Cs2Co3N2S (P6/mmm)

Cs2Co3N2S was built from Cs2Zn3N2S (P6/mmm; itself a randomly generated crystal) by replacing Zn by Co.

Method
The geometry is from LDA (VASP, 520 eV cutoff) under symmetry constraints. Values from the machine-learned potential PET-OMat-S follow a separate relaxation.

Computing times, on virtual CPUs of a shared server
Method | k-points | One run
LDA (VASP) | 8×8×6 | 4.3 min on 4 CPUs
PET-OMat-S | n/a | under 1 s on 1 CPU
One run is the wall time to compute the 8-atom cell from scratch, at fixed geometry with those k-points, plus any analysis of its bands, orbitals and charges, which differs between methods.

A machine-learned potential finds that this structure, once disturbed, distorts and gains at least 536 meV per atom. The density of states is a broadened average over interpolated bands, and can be 20% or more from the value at the Fermi level itself. The formation energy's elemental references include the S8 molecule. The spins were started parallel, and another order may lie lower.

Structure
Hexagonal, P6/mmm (No. 191), with a = 5.895 Å, c = 6.441 Å
N 2c (1/3, 2/3, 0)
S 1b (0, 0, 1/2)
Co 3f (0, 1/2, 0)
Cs 2d (1/3, 2/3, 1/2)

Properties
Method | Formation energy (eV/atom) | Spin moment per atom (μB) | Volume per atom (Å³) | Density of states at E_F (states/eV per atom)
LDA | 0.333 | 0.38 | 24.23 | 1.59
PET-OMat-S | 0.347 | n/a | 28.06 | n/a

It has no band gap in LDA, and the states at the Fermi level are mainly Co d. Local-orbital revPBE in the program SIESTA disagrees on the spin moment per atom, giving 0.80 μB.

Stability
At 0 K, PET-OMat-S finds it unstable, with imaginary vibration at the zone centre (down to 237i cm⁻¹). In LDA it is unstable against its elements.